Relaxed structures from a DFT study of a Si dangling bond (backed by three C) near the interface of SiO2 on 4H-SiC(1-100)

They can include metastable forms and reference structures, such as a clean host or a free molecule. Learned potentials proposed many of the starting structures, and made any amorphous part.

A reaction's end (C80H5O69Si112, net moment 1 μB), relaxed in r2SCAN:
266
Lattice="12.3112 0 0 0 10.0772 0 -0.1149 0.7693 25.09" pbc="T T T"
C 4.6 7.189 0.14
Si 7.617 5.162 0.172
Si 4.524 5.275 0.16
C 7.753 7.067 0.193
C 1.487 7.181 0.229
H 3.032 10.028 0.161
Si 10.745 5.142 0.335
Si 1.476 5.291 0.302
C 10.735 7.034 0.358
C 6.07 4.573 1.04
Si 6.157 7.77 1.042
Si 12.291 2.65 1.146
Si 6.091 2.689 1.125
Si 3.023 2.781 1.112
C 9.148 4.539 1.113
Si 3.052 7.761 1.118
C 6.163 9.653 1.146
Si 9.18 2.695 1.212
C 12.296 4.535 1.162
C 3.031 4.674 1.172
Si 9.208 7.756 1.185
Si 12.276 7.759 1.169
C 3.039 9.629 1.185
C 12.23 9.638 1.179
C 9.188 9.652 1.164
Si 1.495 0.194 2.028
Si 4.589 0.202 2.009
C 1.524 2.086 2.019
C 4.548 2.1 1.993
Si 7.66 0.188 2.075
Si 10.719 0.185 2.081
C 7.629 2.084 2.055
C 10.739 2.08 2.058
C 6.143 7.115 2.841
Si 3.042 5.25 2.935
Si 6.106 5.216 2.863
Si 9.176 5.211 2.902
Si 12.278 5.2 2.936
C 3.05 7.138 2.906
C 9.202 7.107 2.936
C 12.281 7.101 2.929
Si 1.508 2.706 3.804
Si 4.567 2.709 3.787
Si 7.647 2.705 3.816
Si 10.737 2.702 3.821
C 1.507 4.596 3.829
C 4.581 4.599 3.794
C 7.64 4.593 3.789
C 10.723 4.59 3.803
Si 1.509 7.747 3.811
Si 7.659 7.735 3.799
Si 10.743 7.731 3.823
Si 4.599 7.752 3.771
C 1.496 9.635 3.808
C 4.591 9.64 3.791
C 7.663 9.623 3.832
C 10.731 9.62 3.838
Si 3.043 0.183 4.686
Si 6.119 0.186 4.695
Si 9.199 0.181 4.72
Si 12.275 0.184 4.707
C 3.039 2.08 4.688
C 6.108 2.08 4.68
C 9.195 2.079 4.705
C 12.276 2.081 4.698
Si 1.5 5.226 5.604
Si 4.583 5.226 5.572
Si 7.653 5.225 5.574
Si 10.73 5.224 5.584
C 1.506 7.12 5.595
C 4.593 7.123 5.56
C 7.662 7.117 5.577
C 10.741 7.115 5.596
Si 6.118 2.703 6.449
Si 3.036 2.705 6.461
Si 9.202 2.705 6.48
Si 12.269 2.706 6.472
C 3.046 4.595 6.484
C 6.114 4.591 6.455
C 9.198 4.594 6.471
C 12.262 4.595 6.486
Si 3.053 7.741 6.47
Si 6.128 7.744 6.462
Si 9.202 7.742 6.477
Si 12.275 7.742 6.489
C 3.041 9.63 6.466
C 6.125 9.632 6.468
C 9.207 9.631 6.49
C 12.274 9.63 6.481
C 1.49 2.079 7.348
C 4.582 2.077 7.319
C 7.657 2.08 7.344
Si 4.584 10.259 7.343
C 10.743 2.087 7.386
Si 1.499 10.261 7.36
Si 7.666 10.263 7.358
Si 10.745 10.265 7.382
Si 6.116 5.224 8.225
C 6.138 7.116 8.233
Si 3.047 5.222 8.272
Si 9.202 5.227 8.253
Si 12.255 5.225 8.271
C 3.056 7.117 8.259
C 9.206 7.12 8.255
C 12.268 7.117 8.274
Si 1.48 2.697 9.119
Si 4.586 2.704 9.073
Si 7.658 2.707 9.114
C 1.482 4.587 9.141
C 7.65 4.595 9.091
Si 1.507 7.742 9.142
Si 4.617 7.731 9.134
Si 7.67 7.748 9.139
C 1.493 9.629 9.138
C 4.592 9.615 9.112
C 7.677 9.633 9.13
Si 10.745 2.712 9.177
C 4.601 4.593 9.159
C 10.72 4.604 9.202
Si 10.727 7.747 9.17
C 10.753 9.636 9.162
C 3.045 2.047 9.906
C 6.104 2.07 9.951
C 9.19 2.079 10.015
Si 3.052 10.227 9.991
Si 6.125 10.265 9.984
Si 9.214 10.272 10.033
C -0.022 2.096 10.1
Si -0.028 10.269 10.074
Si 7.641 5.235 10.839
Si 1.476 5.234 10.909
C 1.512 7.124 10.922
C 4.66 7.113 10.923
C 7.677 7.133 10.925
Si 4.641 5.219 10.975
Si 10.712 5.256 11.012
C 10.71 7.148 10.978
Si 3.027 2.703 11.604
Si 6.062 2.679 11.704
C 3.025 4.59 11.74
Si 9.203 2.685 11.789
C 9.114 4.562 11.773
Si 3.104 7.693 11.766
Si -0.035 7.761 11.801
Si 6.173 7.8 11.825
C 3.056 9.562 11.769
C 6.145 9.673 11.753
C 9.223 9.69 11.82
Si -0.022 2.75 11.92
C -0.052 4.646 11.921
C 6.201 4.551 11.852
Si 9.177 7.813 11.859
C -0.022 9.623 11.875
C 1.605 2.044 12.643
C 4.509 2.101 12.583
C 7.596 2.114 12.624
Si 4.577 10.291 12.596
C 10.728 2.083 12.711
Si 1.565 10.216 12.684
Si 7.658 10.326 12.661
Si 10.759 10.286 12.784
O 8.686 4.934 13.149
O 3.272 6.927 13.226
O 12.229 7.101 13.304
Si 2.98 5.334 13.448
Si 7.14 4.444 13.522
O 6.395 7.496 13.453
O 8.989 7.542 13.49
Si 0.07 5.503 13.608
H 10.661 2.474 13.736
O 2.11 2.519 13.944
O 7.294 2.828 13.88
Si 3.752 2.77 14.128
O 1.552 5.248 14.191
O 1.743 9.701 14.214
O 7.675 9.71 14.172
O 3.99 4.399 14.325
Si 7.678 8.081 14.321
O 10.828 9.817 14.356
H 5.116 9.753 14.727
O 11.37 5.079 14.792
O 6.617 5.113 14.864
H 5.487 9.721 15.384
O 4.172 2.071 15.497
Si 1.772 8.986 15.661
O 2.815 7.735 15.756
O 7.656 7.797 15.914
O 0.245 8.506 15.949
Si 11.193 9.395 15.883
O 11.016 3.081 16.445
Si 11.329 4.669 16.357
Si 6.097 5.136 16.394
O 5.064 6.383 16.509
O 9.962 8.653 16.593
O 11.519 0.599 16.796
O 2.285 10.085 16.75
Si 4.184 2.815 16.934
Si 3.964 7.489 16.888
O 5.484 3.751 16.967
O 2.955 3.852 17.113
O 0.446 4.92 17.119
O 10.121 5.441 17.084
Si 8.508 8.335 17.227
O 4.598 8.971 17.242
O 7.422 5.242 17.263
Si 11.693 2.021 17.464
O 0.932 2.415 17.71
Si 1.521 3.922 17.836
Si 3.547 10.126 17.777
O 7.77 9.625 17.936
O 4.152 1.547 17.955
Si 8.796 5.518 18.011
O 3.183 7.058 18.248
O 8.668 7.129 18.336
O 11.024 2.132 18.924
O 8.895 4.352 19.153
O 3.085 9.573 19.233
O 1.774 4.336 19.375
Si 8.005 10.19 19.477
Si 3.282 7.989 19.58
O 9.579 9.774 19.599
O 7.878 1.773 19.765
O 4.781 7.771 20.139
Si 8.55 3.232 20.311
O 11.666 8.129 20.35
O 6.993 9.3 20.442
Si 11.269 2.14 20.527
O 2.059 7.554 20.512
Si 10.652 9.357 20.731
Si 1.18 4.324 20.876
O 0.19 3.054 21.018
Si 6.087 8.057 21.046
O 11.526 10.695 21.031
O 9.891 2.765 21.098
O 0.343 5.707 21.084
Si 0.573 7.314 21.09
O 6.909 6.661 21.216
O 7.77 4.167 21.426
O 2.423 4.135 21.933
O 9.644 8.98 21.93
Si 7.782 5.639 22.144
O 9.219 6.426 22.331
O 5.481 8.337 22.514
O 0.582 7.89 22.587
Si 9.351 7.891 23.054
O 2.923 8.952 23.097
Si 2.735 4.503 23.478
Si 1.394 8.787 23.637
Si 4.462 8.923 23.599
O 4.087 5.413 23.739
O 7.296 5.466 23.697
O 0.764 10.304 23.673
O 4.953 10.489 23.725
O 7.637 0.897 23.844
O 10.488 0.871 23.874
O 1.452 5.42 23.893
O 7.975 8.24 23.889
H 10.689 5.494 24.015
O 10.627 8.129 24.032
Si 6.161 1.113 24.541
Si 11.976 1.038 24.55
Si 9.062 1.204 24.585
O 2.851 3.256 24.555
O 5.95 2.723 24.734
O -0.099 2.657 24.754
O 9.072 2.826 24.799

A reaction's end (C80H5O69Si112, net moment 1 μB), relaxed in r2SCAN under constraints:
266
Lattice="12.3112 0 0 0 10.0772 0 -0.1149 0.7693 25.09" pbc="T T T"
C 4.604 7.195 0.146
Si 7.622 5.169 0.178
Si 4.528 5.281 0.166
C 7.759 7.074 0.196
C 1.49 7.186 0.231
H 3.034 10.033 0.166
Si 10.749 5.147 0.341
Si 1.479 5.296 0.305
C 10.741 7.039 0.364
C 6.074 4.58 1.046
Si 6.161 7.776 1.046
Si 6.095 2.696 1.13
Si 3.027 2.787 1.116
C 9.152 4.545 1.12
Si 3.055 7.767 1.121
Si 9.184 2.701 1.218
Si 12.295 2.655 1.151
C 12.3 4.541 1.167
C 3.034 4.68 1.177
Si 9.212 7.763 1.19
Si 12.28 7.764 1.174
C 3.042 9.635 1.19
C 12.233 9.643 1.184
C 6.166 9.659 1.152
C 9.191 9.658 1.17
Si 1.498 0.199 2.033
Si 4.592 0.208 2.014
C 1.527 2.092 2.024
C 4.551 2.106 1.998
Si 7.664 0.194 2.081
Si 10.722 0.191 2.087
C 7.632 2.091 2.06
C 10.742 2.086 2.064
C 6.147 7.122 2.846
Si 6.109 5.222 2.868
Si 9.179 5.217 2.907
Si 12.281 5.206 2.94
Si 3.044 5.255 2.94
C 3.052 7.144 2.911
C 9.206 7.113 2.94
C 12.284 7.107 2.935
Si 1.511 2.712 3.809
Si 4.569 2.715 3.791
Si 7.649 2.711 3.821
Si 10.74 2.708 3.827
C 1.509 4.601 3.834
C 4.583 4.605 3.799
C 7.643 4.599 3.794
C 10.726 4.596 3.809
Si 7.662 7.741 3.803
Si 10.746 7.737 3.828
Si 1.511 7.752 3.816
Si 4.601 7.758 3.775
C 1.498 9.64 3.814
C 4.593 9.646 3.797
C 7.666 9.629 3.838
C 10.734 9.626 3.845
Si 3.045 0.189 4.691
Si 6.122 0.192 4.7
Si 9.201 0.187 4.726
Si 12.278 0.19 4.715
C 3.042 2.086 4.693
C 6.11 2.086 4.685
C 9.198 2.085 4.71
C 12.279 2.087 4.704
Si 1.502 5.231 5.609
Si 4.585 5.232 5.576
Si 7.655 5.231 5.578
Si 10.733 5.23 5.589
C 1.508 7.126 5.6
C 4.594 7.129 5.565
C 7.664 7.123 5.582
C 10.743 7.121 5.601
Si 3.038 2.71 6.466
Si 6.12 2.709 6.453
Si 9.204 2.711 6.485
Si 12.271 2.712 6.479
C 3.048 4.601 6.488
C 6.116 4.597 6.459
C 9.2 4.6 6.476
C 12.264 4.602 6.492
Si 3.054 7.747 6.475
Si 9.204 7.749 6.482
Si 12.276 7.748 6.495
Si 6.129 7.75 6.465
C 3.042 9.636 6.472
C 6.127 9.638 6.474
C 9.209 9.637 6.497
C 12.276 9.636 6.491
C 4.583 2.083 7.323
C 7.659 2.086 7.349
Si 4.584 10.265 7.348
C 1.492 2.085 7.354
C 10.745 2.094 7.392
Si 1.502 10.267 7.37
Si 7.667 10.269 7.365
Si 10.746 10.272 7.391
Si 6.117 5.229 8.228
C 6.139 7.122 8.237
Si 3.048 5.228 8.276
Si 9.203 5.233 8.257
Si 12.256 5.231 8.277
C 3.056 7.123 8.263
C 9.208 7.127 8.259
C 12.269 7.124 8.282
Si 1.481 2.703 9.125
Si 4.587 2.709 9.077
Si 7.658 2.713 9.118
C 1.483 4.594 9.146
C 7.65 4.6 9.093
Si 1.509 7.748 9.149
Si 4.616 7.737 9.136
Si 7.673 7.754 9.141
C 4.59 9.621 9.117
C 7.675 9.639 9.139
Si 10.745 2.719 9.184
C 4.602 4.598 9.162
C 10.721 4.61 9.208
Si 10.727 7.754 9.177
C 1.496 9.635 9.151
C 10.751 9.643 9.172
C 3.046 2.053 9.912
C 6.104 2.075 9.955
C 9.19 2.086 10.021
Si 3.054 10.232 10.005
Si 6.124 10.269 9.989
Si 9.211 10.28 10.043
C -0.021 2.103 10.108
Si -0.028 10.276 10.083
Si 7.641 5.24 10.841
Si 1.476 5.241 10.916
C 1.514 7.132 10.929
C 4.66 7.117 10.923
C 7.682 7.139 10.924
Si 4.64 5.224 10.976
Si 10.711 5.262 11.018
C 10.71 7.155 10.986
Si 3.027 2.705 11.61
Si 6.061 2.683 11.708
C 3.026 4.593 11.742
Si 9.202 2.692 11.796
C 9.112 4.569 11.778
Si 3.107 7.702 11.773
Si -0.035 7.769 11.807
Si 6.175 7.805 11.812
C 3.069 9.573 11.791
C 6.132 9.679 11.758
C 9.215 9.699 11.834
Si -0.022 2.758 11.928
C 6.199 4.556 11.851
C -0.053 4.654 11.927
Si 9.176 7.822 11.867
C -0.025 9.631 11.883
C 4.508 2.102 12.585
C 7.595 2.12 12.631
Si 4.585 10.291 12.639
C 1.605 2.048 12.652
C 10.727 2.092 12.717
Si 1.563 10.219 12.694
Si 7.642 10.331 12.671
Si 10.754 10.295 12.791
O 8.681 4.951 13.15
O 3.277 6.928 13.229
O 12.232 7.11 13.31
O 6.412 7.473 13.433
Si 7.136 4.455 13.522
Si 2.981 5.335 13.451
O 8.99 7.565 13.502
Si 0.071 5.512 13.615
H 10.658 2.482 13.742
O 7.295 2.841 13.884
O 2.116 2.521 13.953
Si 3.76 2.773 14.129
H 4.616 9.875 14.054
O 1.553 5.249 14.191
O 1.723 9.692 14.221
O 7.603 9.712 14.184
O 3.992 4.402 14.329
Si 7.668 8.083 14.328
O 10.808 9.83 14.364
O 11.373 5.099 14.804
O 6.599 5.124 14.857
H 4.963 8.037 14.971
O 4.195 2.067 15.489
Si 1.745 8.977 15.671
O 2.755 7.702 15.774
O 7.645 7.796 15.92
Si 11.172 9.409 15.893
O 0.215 8.511 15.958
Si 11.351 4.689 16.37
Si 6.121 5.119 16.401
O 11.025 3.103 16.454
O 5.073 6.343 16.572
O 9.939 8.672 16.602
O 2.27 10.081 16.75
O 11.507 0.616 16.798
Si 3.989 7.507 16.838
Si 4.205 2.814 16.927
O 5.519 3.728 16.971
O 2.979 3.854 17.103
O 0.478 4.929 17.114
O 10.165 5.469 17.125
O 4.61 9.01 17.145
O 7.476 5.211 17.223
Si 8.489 8.34 17.236
Si 11.702 2.036 17.465
O 0.945 2.421 17.7
Si 3.56 10.133 17.743
Si 1.547 3.923 17.829
O 4.157 1.552 17.945
Si 8.816 5.521 18.017
O 7.759 9.628 17.954
O 3.226 7.097 18.224
O 8.648 7.129 18.34
O 11.041 2.148 18.928
O 8.901 4.361 19.165
O 3.14 9.586 19.212
O 1.801 4.33 19.37
Si 8.012 10.197 19.49
Si 3.314 8.003 19.563
O 9.587 9.783 19.602
O 7.888 1.78 19.777
O 4.804 7.777 20.143
Si 8.561 3.239 20.321
O 11.684 8.143 20.341
Si 11.283 2.152 20.531
O 2.078 7.581 20.49
O 7.009 9.309 20.465
Si 10.667 9.366 20.729
Si 1.2 4.332 20.869
O 0.203 3.068 21.021
O 11.538 10.706 21.032
O 9.905 2.774 21.104
O 0.372 5.722 21.065
Si 0.597 7.33 21.074
Si 6.101 8.062 21.058
O 6.924 6.667 21.227
O 7.781 4.17 21.438
O 2.438 4.144 21.935
O 9.665 8.98 21.931
Si 7.794 5.644 22.153
O 9.233 6.428 22.34
O 5.488 8.337 22.524
O 0.6 7.896 22.576
Si 9.366 7.896 23.058
O 2.93 8.961 23.104
Si 2.742 4.509 23.482
Si 1.399 8.792 23.637
Si 4.468 8.928 23.604
O 4.092 5.42 23.745
O 7.305 5.471 23.705
O 0.766 10.308 23.677
O 4.959 10.495 23.73
O 7.641 0.903 23.85
O 10.491 0.875 23.88
O 1.456 5.424 23.896
O 7.99 8.246 23.894
H 10.692 5.498 24.022
O 10.642 8.132 24.037
Si 6.165 1.12 24.546
Si 11.98 1.042 24.555
Si 9.066 1.21 24.591
O 2.856 3.263 24.559
O 5.954 2.73 24.739
O -0.095 2.661 24.759
O 9.076 2.832 24.805

A reaction's end (C80H5O69Si112, net moment 1 μB), relaxed in HSE06:
266
Lattice="12.3112 0 0 0 10.0772 0 -0.1149 0.7693 25.09" pbc="T T T"
Si 7.629 5.169 0.198
Si 4.532 5.281 0.185
C 7.77 7.074 0.208
C 4.613 7.195 0.166
H 3.042 10.03 0.186
Si 1.484 5.296 0.328
C 1.496 7.185 0.252
Si 10.753 5.147 0.368
C 10.747 7.039 0.379
Si 3.032 2.788 1.132
C 9.156 4.543 1.142
C 6.079 4.579 1.062
Si 3.063 7.764 1.141
Si 6.172 7.772 1.064
Si 6.102 2.693 1.15
Si 9.19 2.699 1.241
Si 12.3 2.651 1.172
C -0.006 4.537 1.187
C 3.04 4.68 1.195
Si 9.22 7.758 1.211
Si 12.286 7.762 1.195
C 3.049 9.632 1.21
C 12.24 9.64 1.209
C 6.174 9.656 1.174
C 9.197 9.655 1.196
Si 4.598 0.205 2.032
C 1.535 2.089 2.039
C 4.555 2.104 2.012
Si 1.505 0.196 2.052
Si 7.67 0.192 2.102
Si 10.728 0.188 2.108
C 7.638 2.088 2.078
C 10.748 2.082 2.083
Si 6.114 5.22 2.882
Si 9.184 5.214 2.925
C 3.059 7.141 2.927
C 6.154 7.119 2.861
Si 12.287 5.203 2.957
Si 3.05 5.254 2.957
C 9.212 7.11 2.959
C 12.29 7.103 2.952
Si 1.518 2.709 3.821
Si 4.574 2.712 3.802
Si 7.655 2.709 3.835
Si 10.746 2.706 3.841
C 1.516 4.599 3.848
C 4.59 4.603 3.811
C 7.647 4.597 3.808
C 10.731 4.593 3.822
Si 1.517 7.749 3.831
Si 7.668 7.738 3.818
Si 10.752 7.734 3.843
Si 4.608 7.755 3.789
C 1.504 9.637 3.829
C 4.599 9.643 3.811
C 7.672 9.626 3.855
C 10.74 9.623 3.861
Si 3.052 0.187 4.702
Si 6.127 0.19 4.712
Si 9.207 0.184 4.738
Si 12.284 0.187 4.726
C 3.048 2.083 4.702
C 6.115 2.083 4.693
C 9.204 2.082 4.72
C 12.286 2.084 4.713
Si 1.507 5.229 5.62
Si 4.59 5.23 5.586
Si 7.66 5.229 5.588
Si 10.738 5.228 5.599
C 1.513 7.123 5.612
C 4.6 7.126 5.575
C 7.669 7.12 5.593
C 10.748 7.118 5.614
Si 3.043 2.708 6.471
Si 6.125 2.707 6.459
Si 9.21 2.708 6.491
Si 12.277 2.71 6.483
C 3.054 4.599 6.495
C 6.121 4.595 6.465
C 9.205 4.598 6.482
C 12.269 4.599 6.498
Si -0.03 7.745 6.504
Si 3.06 7.745 6.483
Si 6.135 7.748 6.474
Si 9.209 7.746 6.492
C -0.03 9.633 6.498
C 3.048 9.633 6.48
C 6.132 9.635 6.482
C 9.215 9.634 6.505
C 4.589 2.08 7.324
C 7.665 2.083 7.349
C 1.497 2.082 7.355
C 10.751 2.091 7.394
Si 1.507 10.265 7.372
Si 4.59 10.263 7.353
Si 7.673 10.267 7.369
Si 10.752 10.269 7.395
Si 6.122 5.228 8.231
C 6.144 7.12 8.242
Si 3.053 5.226 8.28
Si 9.209 5.231 8.26
Si 12.26 5.229 8.28
C -0.039 7.121 8.287
C 3.062 7.12 8.269
C 9.211 7.124 8.267
Si 1.486 2.7 9.122
Si 4.592 2.708 9.075
Si 7.664 2.711 9.115
C 1.488 4.59 9.145
C 7.656 4.598 9.091
Si 4.622 7.735 9.14
Si 7.675 7.752 9.148
C 1.5 9.632 9.15
C 4.596 9.618 9.117
C 7.682 9.637 9.138
Si 10.752 2.716 9.181
C 4.607 4.597 9.163
C 10.726 4.608 9.208
Si 1.513 7.746 9.15
Si 10.73 7.751 9.182
C 10.757 9.641 9.173
C 3.052 2.048 9.903
C 6.11 2.073 9.947
C 9.196 2.083 10.013
Si 3.06 10.23 10
Si 6.128 10.269 9.983
Si 9.217 10.278 10.04
C -0.015 2.1 10.102
Si -0.023 10.273 10.081
Si 7.648 5.239 10.835
Si 1.478 5.238 10.911
C 1.516 7.128 10.926
C 4.665 7.117 10.925
C 7.679 7.138 10.931
Si 4.647 5.223 10.973
Si 10.715 5.26 11.014
C 10.708 7.154 10.988
Si 3.033 2.705 11.597
Si 6.069 2.682 11.695
C 3.03 4.591 11.732
C 6.145 9.68 11.749
Si 9.209 2.689 11.782
C 6.207 4.554 11.842
C 9.117 4.568 11.775
Si 3.108 7.696 11.767
Si -0.032 7.764 11.803
Si 6.175 7.807 11.826
C 3.066 9.567 11.781
C 9.221 9.701 11.83
Si -0.013 2.754 11.917
C -0.049 4.651 11.921
Si 9.171 7.825 11.867
C -0.019 9.629 11.88
C 1.616 2.053 12.643
C 4.516 2.105 12.571
C 7.602 2.126 12.62
Si 4.589 10.294 12.616
C 10.735 2.091 12.705
Si 1.57 10.225 12.683
Si 7.648 10.338 12.659
Si 10.761 10.296 12.786
O 8.693 4.947 13.128
O 3.278 6.924 13.218
O 12.233 7.103 13.302
Si 2.983 5.335 13.436
Si 7.151 4.452 13.503
O 6.382 7.513 13.455
O 8.966 7.575 13.497
Si 0.078 5.509 13.609
H 10.667 2.482 13.729
O 2.123 2.527 13.923
O 7.31 2.84 13.855
Si 3.762 2.78 14.11
O 1.56 5.249 14.179
O 1.737 9.721 14.213
O 7.606 9.736 14.175
O 3.996 4.405 14.308
Si 7.654 8.11 14.327
O 10.821 9.84 14.361
O 6.63 5.12 14.84
O 11.392 5.098 14.808
O 4.201 2.088 15.474
O 2.795 7.747 15.741
Si 1.767 9.007 15.659
O 7.659 7.837 15.919
O 0.24 8.536 15.949
Si 11.19 9.423 15.888
H 8.042 2.115 16.124
O 11.049 3.098 16.444
Si 11.351 4.684 16.37
Si 6.109 5.168 16.365
O 5.08 6.418 16.448
O 9.96 8.69 16.604
O 2.291 10.102 16.744
O 11.526 0.624 16.797
Si 3.993 7.535 16.825
H 8.179 2.165 16.853
Si 4.205 2.843 16.907
O 5.485 3.797 16.949
O 2.959 3.853 17.096
O 0.462 4.931 17.141
O 10.138 5.438 17.102
O 4.632 9.031 17.079
O 7.432 5.277 17.232
Si 8.511 8.356 17.236
Si 11.709 2.039 17.47
O 0.944 2.427 17.727
Si 3.602 10.154 17.707
Si 1.541 3.928 17.843
O 4.193 1.573 17.915
Si 8.797 5.529 18.002
O 7.778 9.627 17.978
O 3.268 7.117 18.216
O 8.681 7.137 18.326
O 11.036 2.149 18.926
O 8.86 4.365 19.145
O 3.206 9.607 19.18
O 1.819 4.339 19.378
Si 8.012 10.203 19.51
Si 3.342 8.03 19.553
O 9.583 9.796 19.643
O 7.881 1.788 19.789
O 4.814 7.781 20.156
Si 8.546 3.255 20.316
O 11.701 8.182 20.363
Si 11.277 2.179 20.527
O 2.086 7.638 20.46
O 7.006 9.32 20.482
Si 10.672 9.39 20.76
Si 1.21 4.353 20.874
O 0.191 3.106 21.009
O 11.527 0.664 21.051
O 9.9 2.809 21.087
O 0.407 5.757 21.055
Si 0.621 7.365 21.073
Si 6.103 8.074 21.077
O 6.926 6.684 21.256
O 7.779 4.19 21.439
O 2.43 4.154 21.955
O 9.687 8.98 21.964
Si 7.795 5.653 22.171
O 9.233 6.434 22.36
O 5.483 8.353 22.536
O 0.637 7.905 22.582
Si 9.376 7.894 23.083
O 2.938 8.984 23.14
Si 2.741 4.514 23.502
Si 4.476 8.938 23.629
O 7.316 5.473 23.723
Si 1.409 8.798 23.661
O 0.764 10.305 23.704
O 4.09 5.424 23.767
O 4.974 10.498 23.757
O 7.651 0.904 23.882
O 10.495 0.872 23.915
O 1.458 5.425 23.921
O 8.005 8.241 23.926
H 10.689 5.501 24.048
O 10.649 8.114 24.065
Si 11.983 1.04 24.584
Si 6.177 1.121 24.573
Si 9.073 1.21 24.623
O 2.859 3.269 24.576
O -0.091 2.655 24.785
O 5.963 2.728 24.763
O 9.084 2.83 24.832
